Relaxed surfaces of Sc4GeSe2 (Cmcm)

Miller indices refer to the conventional cell with roughly a = 3.8 Å, b = 12.4 Å, c = 12.6 Å. A slab's termination, or an adsorbate's site, needn't be the most stable one. Unless it was free, the lattice is the bulk crystal's, which may come from another functional.

A (130) slab (8 Ge, 32 Sc and 16 Se atoms, net moment 6.9 μB), relaxed in r2SCAN with the first 24 atoms held:
56
Lattice="8.448 0 0 0 12.5292 0 0 0 25.3407" pbc="T T F"
Sc 5.773 7.874 10.791
Sc 5.773 10.92 10.791
Se 3.205 7.045 11.021
Se 3.205 11.748 11.021
Sc 0.654 0 11.267
Sc 0.654 6.265 11.267
Se 6.552 0.781 11.512
Se 6.552 5.484 11.512
Sc 3.984 1.609 11.742
Sc 3.984 4.655 11.742
Ge 1.629 3.132 12.168
Sc 7.377 3.132 12.276
Sc 8.23 9.397 13.065
Ge 5.53 9.397 13.172
Sc 3.175 7.874 13.599
Sc 3.175 10.92 13.599
Se 0.607 7.045 13.828
Se 0.607 11.748 13.828
Sc 6.505 0 14.074
Sc 6.505 6.265 14.074
Se 3.954 0.781 14.32
Se 3.954 5.484 14.32
Sc 1.386 1.609 14.55
Sc 1.386 4.655 14.55
Ge 2.182 9.397 7.527
Sc 4.805 9.397 7.907
Se 5.745 6.956 7.967
Se 5.745 11.838 7.967
Sc 8.353 7.902 8.187
Sc 8.353 10.892 8.187
Se 0.688 0.861 8.493
Se 0.688 5.404 8.493
Sc 3.274 0.221 8.633
Sc 3.274 6.044 8.633
Sc 6.562 1.593 9.062
Sc 6.562 4.671 9.062
Ge 4.198 3.132 9.158
Sc 1.473 3.132 9.541
Sc 2.421 9.397 10.23
Ge 8.136 9.397 10.436
Ge 7.471 3.132 14.904
Sc 4.738 3.132 15.111
Sc 5.686 9.397 15.8
Ge 2.96 9.397 16.183
Sc 0.597 7.858 16.278
Sc 0.597 10.936 16.278
Sc 3.885 6.485 16.708
Sc 3.885 12.308 16.708
Se 6.471 7.125 16.847
Se 6.471 11.668 16.847
Sc 7.254 1.637 17.153
Sc 7.254 4.627 17.153
Se 1.414 0.691 17.374
Sc 2.354 3.132 17.433
Se 1.414 5.574 17.374
Ge 4.976 3.132 17.814

A (011) slab (6 Ge, 24 Sc and 12 Se atoms, net moment 6.2 μB), relaxed in r2SCAN with the first 18 atoms held:
42
Lattice="3.8251 0 0 0 17.6288 0 0 0 28.9471" pbc="T T F"
Se 0 0.554 11.828
Sc 1.913 6.089 11.857
Se 1.913 3.627 12.712
Sc 0 15.721 12.683
Ge 0 7.432 13.214
Sc 1.913 9.527 13.165
Sc 1.913 1.181 13.639
Se 0 11.332 13.811
Sc 0 4.272 14.474
Sc 1.913 13.086 14.474
Se 0 14.84 15.136
Sc 1.913 7.362 15.308
Ge 0 1.112 15.733
Sc 1.913 16.645 15.782
Se 1.913 4.916 16.235
Sc 0 10.451 16.264
Sc 1.913 2.454 17.09
Se 0 7.989 17.119
Sc 0 1.878 7.756
Se 0 16.952 8.106
Ge 1.913 3.189 8.978
Sc 0 5.264 8.958
Se 1.913 7.106 9.181
Sc 0 14.815 9.634
Sc 1.913 0.312 9.845
Se 1.913 10.423 10.541
Sc 0 8.481 10.57
Sc 0 3.009 10.975
Sc 0 12.181 11.301
Ge 1.913 14.211 11.53
Ge 1.913 11.961 17.417
Sc 0 13.991 17.646
Sc 0 5.535 17.972
Sc 0 0.063 18.377
Se 1.913 15.75 18.407
Sc 1.913 8.231 19.102
Sc 0 11.357 19.313
Se 1.913 1.437 19.767
Sc 0 3.28 19.989
Ge 1.913 5.355 19.969
Se 0 9.22 20.841
Sc 0 6.665 21.191

A (134) slab (10 Ge, 40 Sc and 20 Se atoms, net moment 4.3 μB), relaxed in r2SCAN with the first 26 atoms held:
70
Lattice="8.448 0 0 1.9435 16.8255 0 0 0 26.101" pbc="T T F"
Se 8.401 3.536 11.298
Sc 5.118 8.449 11.622
Ge 6.17 14.808 11.631
Sc 2.52 4.307 11.68
Se 8.495 11.621 11.664
Sc 3.47 14.737 11.711
Sc 7.576 5.797 12.299
Se 2.55 8.913 12.346
Sc 8.526 16.227 12.33
Ge 4.876 5.725 12.379
Sc 5.928 12.085 12.388
Se 0.702 0.172 12.712
Sc 3.252 0.917 13.051
Sc 8.448 9.33 13.051
Se 5.803 1.663 13.389
Sc 2.52 6.575 13.713
Ge 3.572 12.934 13.722
Sc 8.37 2.433 13.771
Se 5.898 9.747 13.755
Sc 9.32 12.863 13.802
Sc 4.978 3.923 14.39
Se 8.401 7.039 14.437
Sc 5.928 14.353 14.421
Ge 2.278 3.851 14.47
Sc 3.33 10.211 14.479
Se 8.495 15.123 14.803
Se 5.403 15.082 7.462
Ge 1.092 1.889 7.559
Sc 6.941 1.542 7.727
Se 6.001 3.972 8.16
Sc 3.428 2.963 8.312
Sc 2.979 15.894 8.255
Sc 8.621 4.194 8.78
Se 2.618 5.414 8.941
Sc 5.188 13.336 9.396
Se 2.522 13.424 9.363
Sc 6.127 16.575 9.507
Sc 5.207 6 9.711
Sc 7.407 10.314 9.726
Ge 8.917 16.655 9.686
Se 4.917 10.73 10.083
Sc 0.834 1.288 10.269
Sc 8.493 13.905 10.298
Ge 7.507 7.723 10.351
Sc 1.703 7.284 10.529
Se 3.403 2.011 10.697
Sc 6.016 2.517 10.686
Sc 2.738 11.576 11.37
Sc 5.71 7.084 14.731
Sc 2.432 16.143 15.415
Se 5.045 16.649 15.404
Sc 6.745 11.376 15.572
Ge 9.389 10.937 15.75
Sc 5.671 0.546 15.832
Sc 8.403 4.755 15.803
Se 3.531 7.93 16.018
Ge 7.979 2.005 16.416
Sc 1.041 8.346 16.375
Sc 3.241 12.66 16.39
Sc 2.321 2.085 16.594
Se 5.926 5.236 16.738
Sc 3.26 5.324 16.705
Se 5.83 13.246 17.16
Sc 8.275 14.466 17.321
Sc 5.469 2.766 17.846
Sc 5.02 15.697 17.79
Se 2.447 14.688 17.941
Sc 8.011 0.292 18.374
Ge 7.356 16.771 18.542
Se 3.045 3.578 18.639

A (001) slab (2 Ge, 8 Sc and 4 Se atoms, net moment 1.1 μB), relaxed in r2SCAN with the first 5 atoms held:
14
Lattice="3.8251 0 0 1.9125 6.2007 0 0 0 26.6485" pbc="T T F"
Sc 3.825 3.434 12.105
Se 1.913 1.705 12.934
Sc 0 0 13.715
Se 3.825 4.496 14.495
Sc 1.913 2.767 15.324
Se 1.913 1.949 7.93
Sc 3.825 0.076 8.157
Sc 3.825 3.617 8.983
Sc 1.913 0.699 10.512
Ge 1.913 4.923 10.716
Ge 3.825 1.208 16.614
Sc 3.825 5.453 16.981
Sc 1.913 2.689 18.322
Se 3.825 4.175 19.297

A (132) slab (10 Ge, 40 Sc and 20 Se atoms, net moment 7.5 μB), relaxed in r2SCAN with the first 22 atoms held:
70
Lattice="8.448 0 0 -3.2523 13.7299 0 0 0 27.3322" pbc="T T F"
Sc 2.38 5.543 11.464
Ge -0.32 5.499 11.562
Se 0.702 9.749 11.648
Sc -1.866 10.411 12.196
Sc 5.773 6.715 12.574
Se 3.205 7.377 13.123
Ge 4.227 11.627 13.208
Sc 1.527 11.583 13.306
Sc -1.866 13.191 13.442
Se 3.954 0.311 13.571
Sc 6.505 1.124 13.666
Sc 0.654 7.989 13.666
Se 0.607 1.937 13.761
Sc 3.175 2.787 13.89
Sc -0.218 4.395 14.026
Ge 5.53 4.351 14.124
Se -1.896 8.601 14.21
Sc 3.984 9.263 14.758
Sc 3.175 5.567 15.136
Se 0.607 6.229 15.685
Ge 1.629 10.479 15.77
Sc -1.071 10.435 15.868
Se -0.203 9.602 7.84
Sc 2.224 8.613 8.034
Ge 4.234 0.52 8.148
Se 0.652 2.463 8.097
Sc 1.682 0.063 8.28
Se 5.734 4.173 8.368
Sc 6.543 1.692 8.51
Sc 3.197 3.23 8.629
Ge 2.253 6.065 8.737
Se 3.331 10.851 8.845
Sc -0.154 4.857 8.929
Sc -2.417 10.705 8.906
Sc 4.843 6.45 9.271
Sc 0.765 11.581 9.464
Sc -0.083 7.852 9.99
Se 5.778 8.538 10.505
Sc 4.078 12.668 10.716
Ge -1.611 12.778 10.708
Sc 3.98 0.606 10.877
Sc 0.707 2.041 10.97
Se 6.565 1.435 11.075
Se 3.166 3.066 11.237
Sc 5.731 3.93 11.268
Sc 3.361 9.497 11.311
Sc 6.396 6.481 16.021
Sc 4.026 12.048 16.064
Se -1.857 12.912 16.095
Se 6.444 0.813 16.257
Sc 3.854 0.207 16.362
Sc 0.581 1.642 16.455
Ge 2.92 3.2 16.624
Sc 5.679 3.31 16.616
Se 3.979 7.44 16.827
Sc 1.392 8.126 17.342
Sc 0.544 4.397 17.868
Sc 4.914 9.528 18.062
Sc 3.726 5.273 18.426
Sc 1.462 11.121 18.403
Se 6.426 5.127 18.487
Ge -0.944 9.913 18.595
Sc -1.889 12.748 18.703
Sc 6.466 0.555 18.822
Se 4.023 11.805 18.964
Sc 2.879 2.185 19.052
Ge 0.328 1.728 19.184
Se 0.656 13.515 19.235
Sc -0.915 7.365 19.299
Se 1.512 6.376 19.492

A (131) slab (8 Ge, 32 Sc and 16 Se atoms, net moment 7.4 μB), relaxed in r2SCAN with the first 18 atoms held:
56
Lattice="8.448 0 0 2.5979 12.8399 0 0 0 25.6042" pbc="T T F"
Sc 7.377 0.994 10.789
Sc 5.773 8.918 11.043
Se 3.205 9.676 11.449
Sc 9.102 10.384 11.859
Se 6.552 11.092 12.27
Sc 3.984 11.851 12.675
Sc 8.23 6.935 12.929
Ge 5.53 6.911 13.034
Sc 3.175 5.332 13.117
Sc 6.505 3.657 13.229
Se 9.055 4.473 13.16
Sc 1.386 1.983 13.341
Se 3.954 2.842 13.298
Ge 7.479 0.404 13.424
Sc 4.779 0.38 13.529
Sc 3.175 8.304 13.783
Se 9.055 9.062 14.188
Sc 6.505 9.77 14.599
Se 9.215 3.931 7.52
Se 5.849 5.612 7.459
Ge 2.212 8.348 7.609
Sc 3.379 4.48 7.926
Sc 8.477 6.495 7.909
Sc 4.856 7.992 7.917
Ge 4.293 1.898 7.969
Sc 6.631 3.16 8.098
Sc 1.703 1.546 8.228
Sc 8.287 9.467 8.45
Se 5.727 10.394 8.464
Sc 3.093 10.671 8.991
Se 9.168 11.743 9.396
Sc 6.623 12.486 9.849
Sc 2.423 7.521 10.207
Sc 5.778 5.952 10.344
Sc 0.804 3.917 10.425
Ge 8.135 7.624 10.384
Se 3.218 5.067 10.461
Sc 4.052 2.6 10.647
Se 6.626 3.493 10.639
Ge 1.691 1.111 10.794
Se 3.945 10.497 15.022
Sc 9.809 11.245 15.46
Sc 5.696 6.387 15.613
Sc 9.094 4.783 15.741
Sc 7.371 1.488 15.89
Sc 4.066 2.938 15.883
Sc 4.913 12.736 15.91
Ge 2.957 6.326 15.955
Se 6.526 3.964 16.106
Ge 4.947 0.265 16.306
Se 1.475 2.334 16.327
Sc 9.033 7.801 16.445
Sc 3.777 8.759 16.987
Se 6.451 8.404 17.169
Sc 7.5 10.802 17.597
Se 9.972 9.874 17.914

A (023) slab (6 Ge, 24 Sc and 12 Se atoms, net moment 4.7 μB), relaxed in r2SCAN with the first 16 atoms held:
42
Lattice="3.8251 0 0 1.9125 22.4281 0 0 0 24.9615" pbc="T T F"
Sc 3.825 0.376 10.584
Sc 1.913 3.592 10.914
Sc 3.825 6.786 11.125
Sc 1.913 9.98 11.336
Sc 3.825 13.197 11.666
Sc 3.825 16.825 12.273
Se 1.913 18.721 12.552
Se 1.913 7.764 12.725
Ge 1.913 14.78 12.733
Sc 3.825 20.572 12.857
Ge 3.825 3.935 12.981
Se 3.825 10.951 12.989
Se 1.913 22.422 13.162
Sc 1.913 1.891 13.44
Sc 1.913 5.518 14.048
Sc 3.825 8.735 14.378
Sc 1.913 21.064 7.722
Sc 3.825 5.181 7.938
Sc 1.913 1.043 8.163
Sc 1.913 8.078 8.263
Se 3.825 13.577 8.841
Sc 1.913 11.707 8.942
Se 3.825 2.728 9.054
Ge 3.825 9.608 9.361
Se 3.825 17.124 9.521
Se 1.913 5.833 9.585
Ge 3.825 21.063 9.764
Sc 1.913 15.222 9.929
Sc 1.913 18.983 9.935
Sc 1.913 11.542 14.879
Sc 3.825 15.091 15.015
Sc 1.913 18.336 15.193
Ge 3.825 20.108 15.644
Sc 1.913 21.956 15.739
Sc 3.825 3.387 15.78
Se 1.913 1.467 16.178
Ge 1.913 8.91 16.351
Se 3.825 12.787 16.361
Se 1.913 16.097 16.49
Sc 3.825 6.863 16.736
Se 1.913 5.011 16.868
Sc 3.825 10.417 17.295

A (133) slab (10 Ge, 40 Sc and 20 Se atoms, net moment 7.1 μB), relaxed in r2SCAN with the first 25 atoms held:
70
Lattice="8.448 0 0 -0.6544 15.0971 0 0 0 26.3842" pbc="T T F"
Sc 0.078 14.601 11.072
Se 2.55 5.984 11.177
Sc 5.118 6.8 11.448
Se 5.148 11.454 11.471
Ge 7.474 8.302 11.944
Sc 1.726 8.362 11.855
Sc 2.598 11.964 12.11
Ge 6.825 0.53 12.276
Sc 4.125 0.47 12.365
Se 0.047 12.475 12.75
Sc 0.732 2.032 12.772
Se 3.3 2.848 13.043
Sc 5.118 9.328 13.148
Sc 5.85 3.633 13.275
Sc 5.928 13.035 13.402
Se -0.047 4.418 13.507
Sc 2.52 5.234 13.778
Se 2.55 9.887 13.801
Sc 7.576 6.795 14.185
Ge 4.876 6.735 14.274
Sc 0 10.398 14.44
Ge 3.572 14.061 14.606
Sc 0.872 14.001 14.695
Sc 6.582 0.466 15.102
Se 5.898 10.909 15.08
Ge 3.675 3.904 7.73
Sc 1.077 3.506 7.815
Se 5.827 0.395 7.896
Sc 0.035 0.367 8.005
Se 0.123 5.978 8.023
Sc 6.001 5.051 8.3
Sc 3.328 1.108 8.609
Sc 2.738 6.347 8.602
Se 5.192 7.545 8.571
Sc 1.608 12.433 8.677
Se 7.582 12.965 8.964
Sc 7.777 8.213 9.274
Ge 1.656 9.974 9.655
Sc 4.301 9.599 9.893
Sc 6.679 1.998 9.965
Ge 0.999 2.122 10.044
Sc 5.379 13.948 10.112
Sc 3.363 3.601 10.448
Se 2.676 14.054 10.366
Sc 0.114 4.965 10.75
Se 5.955 4.392 10.785
Sc 7.722 10.926 10.78
Se 0.718 1.275 15.325
Sc 2.528 7.806 15.547
Sc 3.328 11.514 15.729
Sc 3.158 2.281 15.762
Se 5.75 2.876 15.772
Sc -0.127 3.613 16.067
Se -0.049 8.3 16.301
Ge 2.189 5.092 16.452
Sc 5.685 8.503 16.477
Sc 4.941 5.268 16.596
Sc 6.799 12.737 16.701
Ge 0.966 13.014 17.269
Sc 3.388 14.248 17.305
Se 3.368 9.458 17.528
Sc 0.95 10.413 17.569
Sc 8.133 5.962 17.819
Sc 0.708 0.707 17.874
Se 5.947 14.861 17.955
Sc 5.828 2.256 18.275
Se 3.259 1.361 18.52
Se 5.772 6.813 18.55
Sc 2.284 3.753 18.67
Ge 8.195 3.27 18.844

A (010) slab (4 Ge, 16 Sc and 8 Se atoms, net moment 4.5 μB), relaxed in r2SCAN with the first 10 atoms held:
28
Lattice="3.8251 0 0 0 12.5292 0 0 0 26.6346" pbc="T T F"
Ge 1.913 9.397 11.545
Se 0 0.781 11.922
Se 0 5.484 11.922
Sc 0 7.874 12.984
Sc 0 10.92 12.984
Sc 1.913 1.609 13.651
Sc 1.913 4.655 13.651
Se 1.913 7.045 14.713
Se 1.913 11.748 14.713
Ge 0 3.132 15.09
Sc 0 1.624 7.842
Sc 0 4.641 7.842
Se 0 7.181 8.368
Se 0 11.613 8.368
Ge 1.913 3.132 9.006
Sc 0 9.397 9.719
Sc 1.913 6.346 10.15
Sc 1.913 12.448 10.15
Sc 0 3.132 10.918
Sc 1.913 9.397 15.716
Sc 0 0.081 16.485
Sc 0 6.183 16.485
Sc 1.913 3.132 16.916
Ge 0 9.397 17.629
Se 1.913 0.916 18.266
Se 1.913 5.349 18.266
Sc 1.913 7.888 18.792
Sc 1.913 10.906 18.792

A (150) slab (10 Ge, 40 Sc and 20 Se atoms, net moment 5.8 μB), relaxed in r2SCAN with the first 26 atoms held:
70
Lattice="11.3971 0 0 0 12.5292 0 0 0 25.7864" pbc="T T F"
Se 4.301 7.045 11.202
Se 4.301 11.748 11.202
Sc 11.245 3.132 11.365
Sc 6.846 7.874 11.612
Sc 6.846 10.92 11.612
Ge 9.234 9.397 11.779
Ge 2.491 3.132 11.926
Sc 4.879 1.609 12.093
Sc 4.879 4.655 12.093
Sc 0.48 9.397 12.34
Se 7.424 0.781 12.503
Se 7.424 5.484 12.503
Sc 9.957 0 12.893
Sc 9.957 6.265 12.893
Se 1.092 7.045 13.283
Se 1.092 11.748 13.283
Sc 8.036 3.132 13.446
Sc 3.637 7.874 13.693
Sc 3.637 10.92 13.693
Ge 6.025 9.397 13.86
Ge 10.679 3.132 14.007
Sc 1.67 1.609 14.174
Sc 1.67 4.655 14.174
Sc 8.668 9.397 14.421
Se 4.215 0.781 14.584
Se 4.215 5.484 14.584
Ge 4.393 9.397 7.614
Sc 2.201 7.892 7.797
Sc 2.201 10.902 7.797
Se 2.545 0.928 8.118
Se 2.545 5.336 8.118
Sc 6.818 9.397 8.649
Sc 5.021 0.254 8.939
Sc 5.021 6.01 8.939
Se 7.568 6.92 8.855
Se 7.568 11.874 8.855
Sc 3.186 3.132 9.37
Ge 0.982 9.397 9.65
Ge 5.838 3.132 9.667
Sc 10.016 7.869 9.686
Sc 10.016 10.925 9.686
Sc 8.094 1.582 10.153
Sc 8.094 4.683 10.153
Se 10.669 0.855 10.264
Se 10.669 5.409 10.264
Sc 3.737 9.397 10.291
Sc 1.825 0.219 10.801
Sc 1.825 6.046 10.801
Sc 6.69 6.483 14.986
Sc 6.69 12.311 14.986
Sc 4.779 3.132 15.495
Se 9.244 7.12 15.522
Se 9.244 11.674 15.522
Sc 0.422 7.846 15.633
Sc 0.422 10.947 15.633
Sc 9.897 1.604 16.101
Ge 7.534 3.132 16.137
Sc 9.897 4.661 16.101
Ge 2.678 9.397 16.119
Sc 5.33 9.397 16.417
Sc 3.495 6.519 16.848
Sc 3.495 12.275 16.848
Se 0.948 0.655 16.932
Se 0.948 5.609 16.932
Sc 1.698 3.132 17.138
Se 5.971 7.193 17.669
Se 5.971 11.601 17.669
Sc 6.314 1.628 17.989
Sc 6.314 4.637 17.989
Ge 4.123 3.132 18.172

A (043) slab (10 Ge, 40 Sc and 20 Se atoms, net moment 11.9 μB), relaxed in r2SCAN with the first 35 atoms held:
70
Lattice="3.8251 0 0 1.9125 31.2084 0 0 0 29.525" pbc="T T F"
Sc 3.825 21.505 11.72
Se 1.913 9.035 11.932
Sc 1.913 27.706 12.117
Sc 1.913 16.118 12.273
Sc 1.913 4.531 12.429
Se 1.913 23.201 12.614
Sc 3.825 10.731 12.826
Se 1.913 1.972 12.928
Ge 1.913 12.812 13.074
Sc 3.825 19.06 13.536
Sc 3.825 24.844 13.518
Sc 3.825 30.629 13.5
Ge 3.825 5.668 13.961
Se 3.825 16.508 14.108
Sc 1.913 7.749 14.209
Se 1.913 26.487 14.422
Sc 3.825 13.949 14.607
Sc 3.825 2.362 14.763
Sc 1.913 21.983 14.918
Se 3.825 9.445 15.103
Sc 3.825 28.183 15.316
Se 1.913 19.425 15.417
Ge 1.913 30.264 15.564
Sc 1.913 5.303 16.025
Sc 1.913 11.088 16.007
Sc 1.913 16.873 15.989
Ge 3.825 23.12 16.451
Se 1.913 2.751 16.597
Sc 1.913 25.201 16.699
Se 3.825 12.731 16.911
Sc 1.913 0.193 17.096
Sc 3.825 19.814 17.252
Sc 3.825 8.227 17.408
Se 3.825 26.897 17.593
Sc 1.913 14.427 17.805
Se 3.825 19.362 7.727
Se 1.913 29.586 7.737
Sc 3.825 0.963 7.769
Sc 1.913 20.758 8.936
Sc 1.913 27.259 8.972
Ge 1.913 2.098 9.163
Se 3.825 22.731 9.242
Sc 3.825 4.154 9.465
Sc 3.825 30.333 9.586
Se 1.913 5.959 9.949
Sc 3.825 18.275 10.038
Se 3.825 15.721 10.311
Sc 1.913 24.396 10.251
Ge 3.825 26.362 10.761
Sc 3.825 1.598 11.113
Sc 3.825 13.356 11.268
Sc 3.825 7.112 11.518
Ge 1.913 19.423 11.51
Se 1.913 30.236 11.571
Se 3.825 5.698 17.947
Ge 3.825 16.538 17.943
Sc 1.913 28.821 18.005
Sc 1.913 22.561 18.254
Sc 3.825 3.13 18.411
Ge 1.913 9.602 18.762
Sc 3.825 11.477 19.214
Se 1.913 20.183 19.249
Sc 1.913 17.649 19.303
Se 3.825 29.975 19.575
Sc 1.913 5.607 19.93
Sc 3.825 0.576 20.059
Ge 1.913 2.631 20.362
Sc 3.825 8.721 20.572
Sc 3.825 3.78 21.744
Se 3.825 6.374 21.769

A (025) slab (10 Ge, 40 Sc and 20 Se atoms, net moment 4.8 μB), relaxed in r2SCAN with the first 25 atoms held:
70
Lattice="3.8251 0 0 1.9125 33.4395 0 0 0 26.4315" pbc="T T F"
Sc 1.913 22.175 11.39
Sc 3.825 18.959 11.734
Sc 3.825 15.285 11.891
Se 3.825 29.804 11.895
Se 1.913 13.371 12.012
Sc 3.825 11.498 12.097
Se 1.913 9.625 12.182
Sc 3.825 7.711 12.302
Se 1.913 26.632 12.298
Sc 3.825 4.037 12.46
Sc 1.913 0.821 12.803
Ge 1.913 5.806 13.175
Ge 3.825 22.939 13.342
Sc 1.913 31.092 13.258
Sc 3.825 27.924 13.714
Sc 1.913 24.708 14.057
Se 3.825 2.113 14.219
Sc 1.913 21.034 14.214
Se 3.825 19.12 14.335
Sc 1.913 17.247 14.42
Se 3.825 15.374 14.505
Sc 1.913 13.46 14.625
Se 3.825 32.381 14.621
Sc 1.913 9.786 14.783
Sc 3.825 6.57 15.126
Se 3.825 31.667 7.108
Se 1.913 15.484 7.66
Sc 1.913 29.844 7.66
Sc 1.913 26.172 7.866
Sc 3.825 23.288 8.109
Sc 1.913 33.269 8.124
Ge 3.825 27.974 8.566
Sc 3.825 16.48 9.093
Ge 3.825 11.472 9.249
Sc 1.913 19.206 9.237
Sc 1.913 13.328 9.325
Se 3.825 7.572 9.539
Sc 1.913 9.617 9.562
Se 3.825 3.867 9.703
Se 3.825 21.031 9.699
Se 1.913 24.19 9.668
Sc 1.913 1.884 9.914
Sc 3.825 31.629 9.993
Sc 1.913 5.739 10.308
Sc 3.825 25.819 10.548
Sc 1.913 28.57 10.481
Ge 1.913 33.403 10.955
Ge 1.913 17.132 11.226
Ge 3.825 11.606 15.325
Ge 1.913 28.783 15.557
Sc 1.913 3.022 15.921
Sc 3.825 0.175 16.042
Sc 3.825 23.03 16.199
Sc 3.825 26.791 16.419
Sc 3.825 30.52 16.582
Se 1.913 7.777 16.726
Se 3.825 4.61 16.881
Se 1.913 24.921 16.867
Sc 3.825 19.159 16.955
Se 1.913 21.204 16.971
Sc 3.825 15.453 17.191
Sc 3.825 9.549 17.347
Ge 1.913 17.305 17.264
Sc 1.913 12.298 17.447
Ge 1.913 0.879 17.919
Sc 1.913 5.632 18.346
Sc 3.825 2.614 18.63
Sc 1.913 32.334 18.841
Se 3.825 13.315 18.866
Se 3.825 30.616 19.237
